Relaxed structures: amorphous SiO2/HfO2 with an oxide layer of 75% Ga and 25% Mg

Each slab has the added oxide between SiO2 below and HfO2 above. Learned potentials melted, quenched and relaxed it. DFT then relaxed only its middle, for up to 12 steps.

A slab (Ga6Hf24Mg2O107Si24), relaxed in r2SCAN:
163
Lattice="10.5 0 0 0 10.5 0 0 0 29" pbc="T T F"
O 4.412 6.795 5.491
O 7.144 5.593 5.592
O 6.762 8.245 5.631
O 9.366 8.758 5.639
O 7.743 0.365 5.825
O 1.712 7.989 5.821
O 1.966 5.513 6.027
Si 6.051 6.814 6.006
O 9.973 4.476 6.074
Si 2.872 6.86 6.212
Si 7.913 9.271 6.22
O 7.751 3.126 6.37
Si 8.308 4.665 6.396
O 5.55 1.588 6.501
Si 0.274 8.526 6.459
Si 7.18 1.645 6.7
Si 0.908 4.649 6.933
O 0.64 10.018 6.95
O 3.124 0.401 7.052
O 1.903 3.441 7.456
Si 4.538 0.977 7.619
O 5.881 6.712 7.618
O 10.245 7.582 7.659
O 8.402 5.485 7.793
O 3.268 7.054 7.79
Si 1.796 0.036 7.921
O 7.734 9.245 7.869
O 4.245 4.676 7.994
O 7.498 1.3 8.278
O 0.429 5.288 8.366
Si 4.544 6.226 8.376
Si 9.655 6.299 8.444
Si 3.195 3.532 8.468
O 5.365 10.351 8.469
O 4.045 2.17 8.577
O 1.057 1.199 8.816
Si 6.973 10.341 8.827
O 2.264 9.379 8.967
O 9.164 6.821 9.834
O 4.91 6.578 9.911
O 2.921 4.016 10.032
O 9.282 0.221 10.205
Si 0.299 0.78 10.266
O 6.978 9.926 10.379
Si 2.482 9.684 10.533
O 3.296 0.567 10.676
O 0.992 10.042 11.066
O 0.318 2.005 11.329
Si 8.315 9.949 11.3
Si 5.618 6.504 11.367
Si 8.743 6.88 11.367
O 3.041 8.481 11.436
O 7.226 6.236 11.47
Si 3.373 4.353 11.553
O 8.718 8.449 11.75
O 4.801 5.181 11.953
O 9.933 6.088 12.112
O 2.126 5.167 12.217
O 5.378 7.842 12.243
Ga 3.47 1.203 12.337
O 3.957 2.985 12.268
O 8.106 0.265 12.649
Si 4.047 8.672 12.709
Si 0.423 2.252 12.924
Si 0.62 5.327 12.921
O 0.16 3.799 13.104
O 4.24 10.226 13.096
O 7.224 2.687 13.208
O 1.935 1.785 13.432
Mg 5.547 3.597 13.453
Si 8.095 1.474 13.741
O 9.806 1.629 13.969
O 3.456 7.854 13.977
O 0.683 5.958 14.37
O 4.601 2.504 14.904
O 4.684 5.671 14.889
O 7.622 1.014 15.23
Ga 2.828 2.144 15.167
Si 3.705 6.929 15.263
Ga 5.957 1.599 15.843
O 6.821 3.74 15.911
Ga 1.006 5.089 15.925
O 5.075 10.492 15.919
O 1.821 0.834 15.979
O 7.164 7.712 16.041
Mg 10.495 1.947 16.127
O 2.218 3.637 16.088
O 10.001 3.885 16.12
O 2.345 6.596 16.09
Ga 5.815 8.911 16.153
Ga 5.536 4.954 16.341
O 4.337 7.786 16.517
Hf 8.386 3.997 17.235
O 9.197 5.896 17.548
O 8.988 1.884 17.611
O 4.232 4.767 17.63
O 6.325 1.815 17.741
O 1.138 9.007 17.742
O 6.645 5.579 17.797
O 8.924 9.222 17.839
Hf 2.207 0.339 17.903
O 1.361 5.482 17.94
Hf 7.815 7.374 17.894
O 1.039 2.147 17.966
Hf 2.497 7.494 17.985
O 6.408 9.16 18.012
Hf 7.741 0.333 18.279
O 3.587 1.807 18.275
Hf 2.533 3.672 18.286
O 3.523 9.431 18.547
O 9.191 3.92 19.21
Hf 10.346 5.654 19.34
O 4.001 7.054 19.29
Hf 5.229 2.209 19.426
Hf 10.205 2.15 19.434
Hf 5.252 5.404 19.377
Hf 10.317 9.069 19.361
Hf 5.14 8.822 19.494
O 9.218 7.355 19.594
O 1.179 0.293 19.766
O 9.073 0.393 19.764
O 3.904 3.825 19.827
O 6.493 7.246 19.815
O 1.266 7.361 19.768
O 6.226 0.332 19.88
O 1.164 3.799 19.894
O 6.467 3.753 19.866
O 0.041 2.053 21.507
O 5.287 2.055 21.531
O 0.039 5.552 21.507
O 5.286 5.554 21.53
O 0.039 9.053 21.507
O 5.286 9.053 21.531
O 2.569 2.047 21.716
O 7.814 2.056 21.715
O 2.567 5.548 21.713
O 7.813 5.553 21.715
O 2.568 9.049 21.716
O 7.811 9.054 21.717
Hf 1.454 0.298 21.995
Hf 6.698 0.305 22.012
Hf 1.454 3.798 21.992
Hf 6.698 3.804 22.013
Hf 1.453 7.299 21.992
Hf 6.698 7.303 22.012
Hf 4.034 2.047 23.114
Hf 9.291 2.053 23.095
Hf 4.033 5.548 23.112
Hf 9.291 5.552 23.094
Hf 4.034 9.048 23.114
Hf 9.29 9.052 23.095
O 0.081 0.303 23.462
O 2.885 0.297 23.535
O 5.329 0.302 23.486
O 8.143 0.306 23.529
O 0.084 3.8 23.463
O 2.886 3.798 23.53
O 5.329 3.801 23.488
O 8.144 3.805 23.531
O 0.083 7.303 23.461
O 2.886 7.297 23.53
O 5.329 7.299 23.487
O 8.144 7.303 23.529

A slab (Ga6Hf24Mg2O107Si24), relaxed in r2SCAN:
163
Lattice="10.5 0 0 0 10.5 0 0 0 28" pbc="T T F"
O 4.008 6.889 5.01
O 0.987 2.714 5.148
O 1.86 5.415 5.137
O 1.375 8.033 5.194
O 0.278 0.039 5.341
O 5.607 4.732 5.381
O 6.736 7.254 5.395
O 9.162 8.438 5.548
Si 2.464 6.873 5.607
O 5.872 1.86 5.731
Si 5.41 6.345 5.705
Si 0.933 4.253 5.77
Si 0.179 8.973 5.847
O 9.908 4.815 5.875
Si 1.073 1.298 6
O 6.916 9.828 5.994
O 2.594 0.757 6.221
Si 6.163 3.413 6.198
O 7.766 3.491 6.216
Si 7.649 8.38 6.186
Si 6.219 0.589 6.728
Si 8.824 4.387 7.016
O 2.664 7.051 7.227
O 1.383 4.031 7.299
O 5.21 6.527 7.303
O 4.829 0.07 7.424
O 0.377 8.959 7.446
O 0.527 1.597 7.53
Si 3.307 0.58 7.676
O 5.564 3.476 7.699
O 8.032 5.595 7.696
O 7.292 1.156 7.841
O 7.77 8.082 7.796
Si 3.836 6.4 8.154
O 3.392 2.081 8.299
Si 0.557 3.048 8.278
O 9.531 3.603 8.256
O 3.46 4.846 8.277
Si 4.21 3.451 8.562
O 2.446 10.055 8.638
Si 7.878 6.808 8.759
Si 1 9.395 8.855
Si 6.717 1.854 9.41
O 4.031 6.944 9.649
O 0.07 10.482 9.597
O 9.175 6.959 9.686
O 5.278 2.738 9.78
O 6.618 6.683 9.755
O 1.021 8.098 9.846
O 8.009 2.692 9.912
O 0.517 2.766 9.878
O 6.652 0.604 10.434
Si 5.356 7.361 10.514
O 5.336 8.958 10.517
Si 9.48 2.704 10.607
Si 10.202 7.659 10.709
Si 10.345 10.479 11.203
O 9.481 4.086 11.446
O 9.621 9.008 11.436
O 9.503 1.342 11.524
Si 5.88 10.149 11.469
O 0.063 6.523 11.787
O 1.21 0.041 12.041
O 4.624 0.418 12.141
O 5.381 6.873 12.058
O 1.494 4.451 12.323
Si 10.477 5.002 12.306
O 6.813 9.543 12.63
O 2.999 2.413 12.831
Si 2.625 3.897 13.325
Si 4.039 1.261 13.377
O 3.939 4.806 13.359
Ga 1.347 0.497 13.762
O 9.861 4.946 13.816
Hf 5.335 6.045 13.816
O 6.803 4.713 14.044
O 9.033 7.708 13.963
Ga 7.563 8.773 14.027
O 5.242 2.005 14.167
O 3.081 0.369 14.341
O 10.398 9.94 14.479
Mg 8.339 5.93 14.583
O 1.365 6.687 14.716
O 0.522 1.841 14.77
O 2.036 3.981 14.856
O 6.802 7.265 15.037
Ga 0.519 5.1 15.245
Hf 6.413 3.102 15.262
Hf 10.448 8.075 15.312
O 7.656 10.096 15.339
O 8.175 2.307 15.377
O 4.451 6.763 15.522
Hf 9.426 0.795 15.675
Ga 2.745 7.096 15.866
O 1.903 8.739 16.128
Ga 1.466 2.719 16.208
O 9.631 6.293 16.261
O 6.05 4.71 16.569
O 0.155 4.029 16.703
O 5.056 8.991 16.844
O 5.675 1.748 16.914
Hf 6.155 7.064 17.013
O 9.98 9.152 16.985
Hf 6.593 10.382 17.024
O 0.418 1.279 17.164
O 2.439 5.834 17.229
O 2.902 2.742 17.333
O 8.347 0.655 17.738
Hf 1.298 9.839 17.719
O 7.268 8.584 17.846
Hf 9.636 5.223 18.135
Ga 6.712 4.331 18.243
O 7.623 5.981 18.182
O 3.026 0.216 18.268
O 8.327 3.462 18.322
Hf 4.272 1.933 18.373
Hf 4.217 9.061 18.65
Hf 9.642 1.956 18.694
O 2.345 8.245 18.656
Mg 8.922 9.188 18.692
O 4.766 7.045 18.791
Hf 2.491 6.295 19.01
O 5.483 0.127 19.068
O 0.378 6.609 19.053
O 5.352 3.532 19.151
O 0.202 3.622 19.18
O 10.498 10.49 19.222
O 4.033 1.833 20.772
O 9.283 1.837 20.76
O 4.033 5.332 20.772
O 9.287 5.338 20.757
O 4.029 8.84 20.772
O 9.283 8.847 20.758
O 1.315 1.837 20.963
O 6.561 1.835 20.966
O 1.315 5.335 20.96
O 6.561 5.338 20.958
O 1.312 8.839 20.965
O 6.559 8.838 20.959
Hf 0.198 0.089 21.245
Hf 0.2 3.585 21.243
Hf 0.202 7.087 21.241
Hf 5.444 0.086 21.255
Hf 5.448 3.585 21.252
Hf 5.446 7.087 21.253
Hf 8.038 1.835 22.348
Hf 8.037 5.338 22.343
Hf 8.036 8.838 22.344
Hf 2.784 1.834 22.358
Hf 2.784 5.332 22.356
Hf 2.783 8.836 22.358
O 4.08 0.085 22.733
O 9.332 0.089 22.721
O 4.081 3.582 22.728
O 9.332 3.588 22.714
O 4.082 7.085 22.728
O 9.334 7.09 22.711
O 1.637 0.087 22.779
O 6.891 0.084 22.777
O 1.637 3.587 22.779
O 6.892 3.59 22.773
O 1.639 7.084 22.774
O 6.893 7.088 22.772

A slab (Ga6Hf24Mg2O107Si24), relaxed in r2SCAN:
163
Lattice="10.5 0 0 0 10.5 0 0 0 29" pbc="T T F"
O 7.545 0.778 5.458
O 10.329 0.141 5.574
O 1.851 8.677 5.686
O 4.796 1.503 5.802
O 2.401 5.958 5.904
O 2.276 0.732 5.952
O 6.737 3.185 5.97
Si 8.825 0.057 6.187
Si 6.364 1.635 6.215
O 4.416 7.71 6.187
O 8.548 8.969 6.182
Si 2.773 7.508 6.34
Si 1.202 10.078 6.279
O 6.147 5.694 6.382
O 2.776 3.269 6.462
Si 3.366 1.736 6.569
O 0.393 4.509 6.918
Si 2.027 4.667 6.872
Si 6.69 4.343 7.083
O 9.346 6.672 7.123
Si 5.548 6.995 7.144
Si 8.456 7.984 7.447
O 8.212 4.478 7.625
O 8.913 0.657 7.719
Si 9.656 5.201 7.734
O 6.854 7.806 7.656
O 6.475 1.238 7.798
O 2.497 7.604 7.939
O 0.888 9.844 7.87
O 3.584 1.217 8.085
O 5.593 3.934 8.225
O 2.55 5.073 8.36
O 4.798 6.534 8.504
Si 7.773 1.135 8.781
Si 3.217 6.475 8.85
O 9.142 8.653 8.752
Si 0.05 9.358 9.172
O 10.115 5.268 9.281
O 8.407 2.409 9.523
Si 3.947 1.05 9.635
O 7.344 0.101 9.92
Si 5.423 3.787 9.852
O 4.748 10.179 9.918
O 0.97 8.292 9.979
O 4.892 2.281 10.126
O 10.143 10.486 10.261
O 3.03 6.672 10.434
O 2.592 0.932 10.535
O 6.843 4.136 10.549
O 4.451 4.734 10.701
Si 6.125 9.899 10.718
Si 9.692 5.574 10.824
Si 8.124 3.215 10.897
O 6.367 8.356 10.857
O 8.381 6.466 11.006
O 9.381 4.082 11.409
Si 1.064 7.766 11.512
Si 3.852 5.92 11.636
O 0.443 6.266 11.594
Ga 6.977 7.076 11.921
Si 10.112 10.3 11.877
Si 2.182 1.249 12.066
O 7.699 2.268 12.103
O 6.095 0.137 12.201
O 2.489 2.807 12.264
O 2.458 7.931 12.323
O 0.118 8.834 12.33
O 0.628 0.951 12.394
O 5.048 6.679 12.467
O 8.678 10.406 12.563
Si 7.415 0.864 12.82
O 2.964 5.283 12.831
O 3.035 0.381 13.175
Si 2.607 3.857 13.47
Ga 2.606 9.096 13.652
O 7.123 7.148 13.757
O 1.271 3.916 14.334
Ga 5.344 7.515 14.254
O 7.22 1.187 14.361
O 3.795 3.272 14.436
Mg 4.109 1.278 14.719
O 4.204 8.905 14.662
O 6.517 4.12 15.102
O 1.6 8.698 15.126
O 8.878 4.217 15.3
Hf 7.712 5.903 15.468
O 9.189 7.133 15.64
Hf 7.658 2.479 15.783
Ga 4.892 3.806 15.821
O 9.767 1.8 15.868
Hf 0.19 3.705 15.911
O 5.718 6.699 15.872
O 2.7 0.868 16.023
O 5.446 2.031 16.171
Ga 2.987 9.532 16.324
Hf 0.351 7.717 16.515
O 0.59 5.601 16.764
O 7.444 0.68 17.213
O 9.883 9.333 17.24
O 4.414 4.614 17.359
O 4.494 9.895 17.443
O 7.451 5.422 17.497
Hf 9.46 0.754 17.608
Ga 2.183 1.714 17.606
O 1.26 3.34 17.601
O 2.006 8.695 17.589
O 8.605 2.863 17.811
Hf 5.592 6.411 17.913
Hf 5.623 1.038 18.018
O 0.85 0.751 18.331
O 3.725 2.007 18.54
O 3.894 7.098 18.627
O 0.368 7.267 18.71
O 6.324 8.008 18.738
Hf 0.804 5.286 18.772
O 6.131 2.74 19.002
Hf 7.741 4.103 19.067
Hf 0.795 9.288 19.146
Hf 4.271 3.795 19.239
Hf 4.322 8.886 19.219
Mg 7.65 9.211 19.397
O 9.533 4.918 19.63
O 5.901 5.154 19.633
O 9.382 10.215 19.602
O 2.566 4.893 19.658
O 5.941 10.353 19.665
O 2.612 9.932 19.769
O 0.768 3.752 21.339
O 4.269 3.752 21.337
O 7.771 3.754 21.335
O 0.761 9.004 21.332
O 4.27 9.002 21.332
O 7.78 9.004 21.332
O 0.768 1.031 21.526
O 4.269 1.027 21.528
O 7.771 1.03 21.523
O 0.767 6.278 21.528
O 4.268 6.277 21.529
O 7.769 6.28 21.524
Hf 2.516 5.163 21.822
Hf 6.019 5.164 21.819
Hf 9.517 5.161 21.82
Hf 2.516 10.416 21.815
Hf 6.022 10.415 21.814
Hf 9.519 10.412 21.817
Hf 0.768 2.497 22.921
Hf 4.27 2.499 22.919
Hf 7.771 2.497 22.917
Hf 4.269 7.75 22.915
Hf 7.771 7.75 22.915
Hf 0.766 7.751 22.916
O 9.519 1.347 23.344
O 2.518 1.351 23.343
O 6.02 1.35 23.342
O 2.519 3.792 23.294
O 6.021 3.792 23.29
O 9.515 3.789 23.293
O 2.517 6.603 23.344
O 6.019 6.602 23.342
O 9.516 6.598 23.344
O 2.515 9.043 23.283
O 6.021 9.042 23.284
O 9.52 9.041 23.295

A slab (Ga6Hf24Mg2O107Si24), relaxed in r2SCAN:
163
Lattice="10.5 0 0 0 10.5 0 0 0 28" pbc="T T F"
O 3.939 5.173 5.305
O 6.318 6.711 5.282
O 1.421 1.264 5.536
O 8.316 8.392 5.46
O 9.181 1.003 5.602
O 1.202 4.577 5.6
O 3.978 0.631 5.737
O 0.269 9.429 5.737
O 8.992 4.563 5.798
O 10.44 6.802 5.808
O 5.67 9.144 5.768
O 6.534 1.057 5.961
Si 5.37 5.598 5.973
Si 6.825 8.054 6.043
Si 0.126 0.5 6.119
O 6.305 4.277 6.13
Si 2.709 4.539 6.192
Si 9.786 8.22 6.167
Si 10.389 5.257 6.281
Si 5.329 0.082 6.411
Si 2.78 1.459 6.405
O 3.137 3.019 6.49
Si 7.97 1.132 6.683
Si 7.769 4.099 6.788
O 8.038 2.604 7.318
O 4.993 6.322 7.374
O 2.613 5.385 7.577
O 0.086 0.824 7.732
O 7.034 8.044 7.672
O 9.595 8.329 7.782
O 8.042 10.459 7.795
O 2.591 0.856 7.906
O 10.423 5.112 7.915
O 5.168 0.045 8.034
O 7.86 4.992 8.138
Si 3.793 6.082 8.417
Si 8.206 8.943 8.361
O 3.08 7.546 8.701
Si 1.27 0.757 8.833
Si 9.235 4.966 9.007
O 1.368 9.717 9.413
Si 4.795 0.285 9.605
Si 2.584 8.657 9.745
O 4.397 5.452 9.754
O 1.325 1.925 9.906
O 9.446 3.624 9.858
O 4.014 1.672 10.006
O 9.285 6.263 9.998
O 8.169 8.678 9.955
O 3.82 9.608 10.1
O 6.053 0.154 10.634
Si 2.688 2.254 10.742
O 2.833 3.83 10.932
Si 8.907 7.56 10.882
O 2.182 7.845 11.085
Si 4.106 4.792 11.209
Si 9.239 3.189 11.406
O 10.175 8.357 11.525
O 8.709 1.681 11.587
O 5.412 3.901 11.626
O 5.696 8.279 11.787
O 8.048 4.184 11.958
Si 5.881 9.859 12.064
O 2.359 1.639 12.209
O 8.16 7.059 12.246
Si 1.091 8.061 12.23
O 0.074 3.409 12.284
O 3.777 5.85 12.351
Si 6.639 3.903 12.687
Ga 6.383 7.065 12.874
O 4.64 10.421 12.911
O 7.185 10.132 13.084
Ga 2.935 0.16 13.174
O 0.847 6.763 13.186
O 1.564 9.316 13.186
Ga 8.216 1.211 13.262
O 6.776 2.588 13.625
O 6.35 5.278 13.595
Ga 2.494 5.819 13.682
Hf 1.096 2.631 13.775
Mg 9.386 7.042 13.867
O 10.069 1.037 14.078
O 2.176 4.138 14.211
O 6.606 7.686 14.59
O 2.2 0.918 14.66
O 9.338 8.863 14.729
O 3.102 7.008 14.861
O 10.05 3.217 15.247
Hf 7.294 9.464 15.198
Hf 0.767 9.813 15.171
O 8.066 1.065 15.326
Ga 6.817 5.699 15.389
O 8.655 6.068 15.468
Mg 6.268 2.167 15.645
Si 9.562 1.677 15.721
O 5.778 0.172 15.755
O 7.111 3.992 16.341
O 2.492 9.308 16.301
O 0.333 0.86 16.411
O 4.38 2.198 16.501
O 5.492 6.099 16.587
Hf 3.622 7.175 16.678
O 0.172 8.725 16.818
Hf 3.976 0.202 16.916
Hf 9.124 4.246 16.94
O 0.162 5.667 16.882
O 4.842 8.757 16.978
Hf 9.314 7.312 17.166
O 7.711 8.713 17.154
O 9.17 2.236 17.292
O 3.126 5.256 17.271
Ga 3.721 3.506 17.547
O 8.112 5.773 18.05
O 2.297 0.484 18.234
O 2.037 3.309 18.231
O 2.299 7.351 18.293
Hf 0.596 1.843 18.371
Hf 1.39 5.384 18.419
Hf 6.187 5.401 18.375
Hf 6.138 8.961 18.433
Hf 1.308 9.157 18.417
O 5.053 0.088 18.722
O 5.04 3.845 18.815
O 10.225 3.881 18.805
O 5.319 7.166 18.922
O 10.261 7.308 18.912
O 10.323 0.075 18.956
O 1.026 1.954 20.527
O 6.276 1.955 20.529
O 1.026 5.463 20.524
O 6.276 5.46 20.528
O 1.028 8.961 20.526
O 6.277 8.96 20.528
O 3.749 1.964 20.722
O 8.998 1.965 20.722
O 3.749 5.463 20.723
O 8.998 5.464 20.721
O 3.749 8.963 20.721
O 9 8.962 20.722
Hf 4.865 0.213 21.011
Hf 10.115 0.214 21.009
Hf 4.863 3.714 21.015
Hf 10.112 3.715 21.011
Hf 4.864 7.215 21.012
Hf 10.114 7.213 21.009
Hf 2.278 1.96 22.111
Hf 7.529 1.961 22.113
Hf 2.278 5.462 22.111
Hf 7.529 5.463 22.113
Hf 2.278 8.962 22.111
Hf 7.53 8.962 22.112
O 0.985 0.213 22.483
O 3.426 0.213 22.535
O 6.236 0.214 22.484
O 8.677 0.212 22.535
O 0.986 3.715 22.48
O 3.426 3.712 22.539
O 6.236 3.712 22.486
O 8.677 3.714 22.538
O 0.985 7.215 22.483
O 3.426 7.212 22.536
O 6.236 7.216 22.484
O 8.678 7.211 22.537

A slab (Ga6Hf24Mg2O107Si24), relaxed in r2SCAN:
163
Lattice="10.5 0 0 0 10.5 0 0 0 29" pbc="T T F"
O 1.486 5.811 5.42
O 1.448 0.438 5.713
O 2.027 2.975 5.676
O 0.643 8.482 5.776
O 9.312 0.175 6.094
O 3.98 1.221 6.091
Si 1.259 4.335 6.133
O 10.128 4.132 6.172
O 6.756 0.891 6.256
Si 1.515 7.2 6.329
O 5.111 9.277 6.337
Si 0.287 9.986 6.335
Si 2.407 1.551 6.409
O 3.102 7.544 6.542
Si 5.26 0.381 6.662
Si 8.188 0.898 7.068
Si 4.492 8.036 7.22
O 7.865 5.227 7.349
O 8.543 2.497 7.395
Si 9.067 4.085 7.428
O 5.612 6.841 7.416
O 1.867 4.511 7.636
O 0.76 6.857 7.735
O 2.063 1.444 8.04
O 0.387 9.993 7.959
Si 6.961 6.324 8.215
O 5.217 0.581 8.262
O 8.077 10.421 8.414
Si 0.943 5.465 8.556
O 7.754 7.709 8.647
O 10.018 4.666 8.679
O 4.125 8.691 8.677
Si 0.948 0.635 8.96
Si 7.768 9.15 9.396
Si 4.861 9.972 9.37
O 10.246 1.72 9.623
O 6.555 5.468 9.565
O 1.703 5.784 9.914
O 6.279 9.416 9.994
O 1.44 0.012 10.319
O 3.964 0.15 10.433
O 8.269 3.633 10.445
O 8.875 8.953 10.592
Si 9.195 2.307 10.758
Si 7.224 4.809 10.893
O 7.986 1.237 11.032
O 2.213 8.184 11.032
Si 2.39 6.575 11.143
O 3.945 6.213 11.32
O 8.068 5.994 11.611
Si 1.723 9.596 11.604
O 3.855 2.296 11.714
Si 4.13 0.689 11.931
O 9.926 2.652 12.216
O 6.194 4.408 12.156
Si 9.225 8.995 12.181
O 5.686 0.358 12.308
Si 7.253 0.728 12.391
O 1.506 6.14 12.417
O 0.285 9.435 12.404
O 2.851 10.325 12.556
Ga 4.836 5.791 12.825
O 8.13 9.968 12.844
Si 7.836 6.544 13.118
O 8.973 7.696 13.139
O 1.803 2.483 13.227
Si 3.38 2.798 13.178
O 6.275 6.932 13.469
O 7.513 1.788 13.595
Si 0.304 2.865 13.566
O 3.582 4.356 13.606
O 4.254 1.723 14.039
Mg 6.955 3.669 13.953
O 0.355 4.369 14.231
O 8.208 5.383 14.246
O 3.826 6.801 14.249
Hf 1.958 5.999 14.282
O 10.335 1.888 14.828
Ga 8.557 1.225 15.133
O 0.386 6.946 15.178
O 3.575 9.381 15.212
Ga 9.745 5.45 15.292
O 5.536 3.887 15.438
Hf 4.954 8.024 15.48
O 8.783 9.954 15.477
Hf 4.262 0.623 15.756
O 7.844 2.824 15.794
O 5.979 9.891 15.787
Mg 10.397 8.821 15.889
O 2.747 2.294 15.983
Ga 3.715 3.864 16.066
O 2.369 5.163 16.084
Ga 1.078 1.636 16.41
Si 6.489 3.154 16.598
O 6.723 7.483 16.586
O 1.083 10.302 16.564
O 5.56 1.887 17.05
O 9.333 5.088 17.042
Hf 7.521 9.529 17.11
O 4.119 7.575 17.295
O 9.065 8.056 17.475
O 3.551 0.393 17.63
O 8.36 0.754 17.628
O 6.816 4.321 17.7
O 4.102 4.559 17.733
Hf 7.697 6.234 17.808
O 0.268 2.393 17.896
Hf 2.614 6.096 17.939
O 1.453 7.861 18.052
Ga 2.193 9.702 18.113
O 6.073 9.615 18.653
Hf 10.038 4.268 18.873
O 1.241 5.097 18.889
Hf 9.697 0.954 19.054
Hf 4.908 1.055 19.131
O 6.266 6.336 19.2
Hf 4.965 7.973 19.174
Hf 10.206 8.172 19.19
O 0.706 10.01 19.193
Hf 5.278 4.181 19.299
O 9.052 6.161 19.442
O 6.235 2.49 19.478
O 3.729 2.644 19.62
O 3.646 6.312 19.643
O 3.558 9.477 19.631
O 8.801 9.577 19.638
O 8.982 2.731 19.683
O 4.794 0.903 21.269
O 10.04 0.912 21.257
O 4.798 4.405 21.266
O 10.042 4.41 21.26
O 4.798 7.897 21.272
O 10.045 7.907 21.261
O 2.267 0.898 21.453
O 7.513 0.913 21.46
O 2.267 4.397 21.454
O 7.515 4.415 21.465
O 2.271 7.896 21.46
O 7.516 7.91 21.464
Hf 3.383 2.65 21.746
Hf 8.629 2.662 21.745
Hf 3.385 6.146 21.75
Hf 8.631 6.161 21.75
Hf 8.628 9.662 21.744
Hf 3.383 9.649 21.751
Hf 0.793 0.9 22.841
Hf 0.795 4.398 22.844
Hf 0.796 7.898 22.845
Hf 6.045 0.908 22.854
Hf 6.044 4.408 22.856
Hf 6.046 7.905 22.858
O 4.75 2.657 23.223
O 10.001 2.658 23.217
O 4.747 6.149 23.231
O 9.999 6.156 23.223
O 4.747 9.655 23.23
O 9.998 9.662 23.215
O 1.943 2.646 23.267
O 7.193 2.659 23.276
O 1.94 6.145 23.268
O 7.193 6.161 23.282
O 1.938 9.648 23.268
O 7.19 9.659 23.273

A slab (Ga6Hf24Mg2O107Si24), relaxed in r2SCAN:
163
Lattice="10.5 0 0 0 10.5 0 0 0 28" pbc="T T F"
O 1.109 0.936 5.136
O 3.78 10.468 5.057
O 9.047 0.356 5.347
O 6.567 9.819 5.316
O 8.426 7.992 5.474
Si 2.573 0.771 5.817
Si 8.095 9.594 5.848
Si 10.237 1.318 5.971
O 10.096 2.97 5.981
O 6.473 6.124 5.973
Si 5.128 10.182 5.981
O 3.135 2.263 6.155
O 8.878 5.301 6.22
Si 7.968 6.648 6.33
O 5.051 3.951 6.501
O 5.435 1.147 6.663
Si 9.962 4.317 6.943
O 4.681 8.892 6.866
Si 4.541 2.48 6.951
Si 5.628 5.337 7.124
O 0.673 5.413 7.223
O 2.347 10.496 7.252
O 10.433 0.871 7.526
O 8.275 9.634 7.461
O 2.32 7.533 7.641
O 4.578 6.407 7.731
O 7.896 7.128 7.899
Si 3.906 7.888 7.88
Si 0.96 6.769 8.117
O 10.276 7.886 8.104
O 6.603 4.826 8.322
Si 1.273 0.52 8.357
O 9.624 3.639 8.39
Si 8.754 8.41 8.413
O 4.354 2.448 8.558
O 1.809 1.959 8.925
O 4.215 8.187 9.462
Si 7.361 5.656 9.564
O 1.177 6.225 9.632
Si 3.257 2.047 9.663
O 1.202 10.067 9.659
O 8.463 8.799 9.911
Si 9.181 3.532 9.976
O 8.788 6.403 10.109
O 6.292 6.659 10.223
O 3.508 0.57 10.327
O 7.782 4.273 10.293
O 3.953 5.664 10.391
Si 4.746 7.069 10.537
O 8.823 2.092 10.627
O 3.193 3.171 10.792
O 10.378 4.208 10.854
Si 0.729 5.555 11.027
Si 2.227 10.255 10.963
Si 9.008 7.731 11.086
Si 3.43 4.594 11.475
O 2.421 8.752 11.591
O 10.457 6.797 11.848
O 9.868 9.09 11.778
O 7.357 0.372 12.025
Si 7.987 1.854 12.032
O 2.002 5.2 11.971
O 4.797 7.517 12.095
O 1.678 0.633 12.196
O 7.899 7.809 12.325
O 6.788 2.928 12.367
Ga 0.907 8.352 12.491
O 4.489 4.364 12.668
Ga 8.421 9.681 12.796
Ga 6.321 7.149 13.042
O 9.089 1.924 13.223
Si 5.918 3.929 13.283
O 6.73 5.364 13.471
Ga 1.761 0.342 13.993
O 0.806 9.182 14.109
O 5.983 8.412 14.29
Mg 4.057 8.606 14.295
O 10.442 4.574 14.54
Mg 8.37 5.37 14.57
O 8.676 9.715 14.598
O 5.581 3.195 14.703
O 1.143 1.737 14.891
Hf 9.915 2.619 14.854
O 3.24 10.3 14.973
O 6.043 0.546 15.136
Ga 9.999 8.349 15.217
O 8.532 7.118 15.307
O 8.205 3.656 15.378
O 0.773 6.956 15.353
O 3.45 7.192 15.365
Ga 6.981 9.481 15.369
Si 5.846 1.993 15.742
Si 0.52 5.463 15.765
O 1.695 4.759 16.633
O 4.506 2.026 16.788
O 9.82 2.337 16.942
Hf 3.346 0.112 16.992
O 6.923 2.154 16.958
O 9.824 5.411 17.014
O 9.842 8.632 17.049
O 7.161 8.823 17.049
O 4.58 8.977 17.107
O 7.177 5.459 17.178
Hf 3.3 7.299 17.223
Hf 8.228 3.698 17.41
O 4.214 5.335 17.379
Hf 8.301 7.193 17.405
Hf 3.108 3.57 17.592
O 2.041 9.245 17.55
O 2.103 1.643 17.656
O 1.634 6.938 18.477
Hf 0.377 1.989 18.626
Hf 0.451 8.771 18.646
Hf 5.756 5.475 18.712
Hf 5.871 8.997 18.705
Hf 5.834 1.817 18.78
Hf 0.505 5.351 18.752
O 6.898 0.207 19.011
O 4.321 0.273 19.001
O 1.672 3.734 19.001
O 6.857 3.658 18.965
O 6.923 7.21 18.958
O 10.209 0.154 19.078
O 9.586 3.688 19.116
O 9.63 7.095 19.13
O 4.42 7.232 19.13
O 4.338 3.51 19.166
O 0.285 1.913 20.807
O 5.538 1.913 20.813
O 0.288 5.409 20.805
O 5.537 5.415 20.813
O 0.287 8.91 20.807
O 5.54 8.91 20.811
O 3.012 1.916 21.009
O 8.258 1.914 21.001
O 3.01 5.417 21.007
O 8.26 5.417 21
O 3.01 8.918 21.009
O 8.262 8.914 21.001
Hf 4.126 0.166 21.3
Hf 9.375 0.166 21.289
Hf 4.126 3.668 21.298
Hf 9.374 3.665 21.287
Hf 4.124 7.168 21.299
Hf 9.376 7.165 21.288
Hf 1.539 1.915 22.393
Hf 6.792 1.913 22.395
Hf 1.538 5.413 22.393
Hf 6.793 5.415 22.394
Hf 1.537 8.914 22.395
Hf 6.794 8.912 22.395
O 0.246 0.165 22.762
O 2.685 0.166 22.824
O 5.5 0.164 22.77
O 7.941 0.164 22.816
O 0.245 3.665 22.761
O 2.686 3.665 22.821
O 5.498 3.667 22.77
O 7.939 3.665 22.813
O 0.244 7.165 22.762
O 2.684 7.165 22.822
O 5.498 7.17 22.769
O 7.941 7.163 22.818
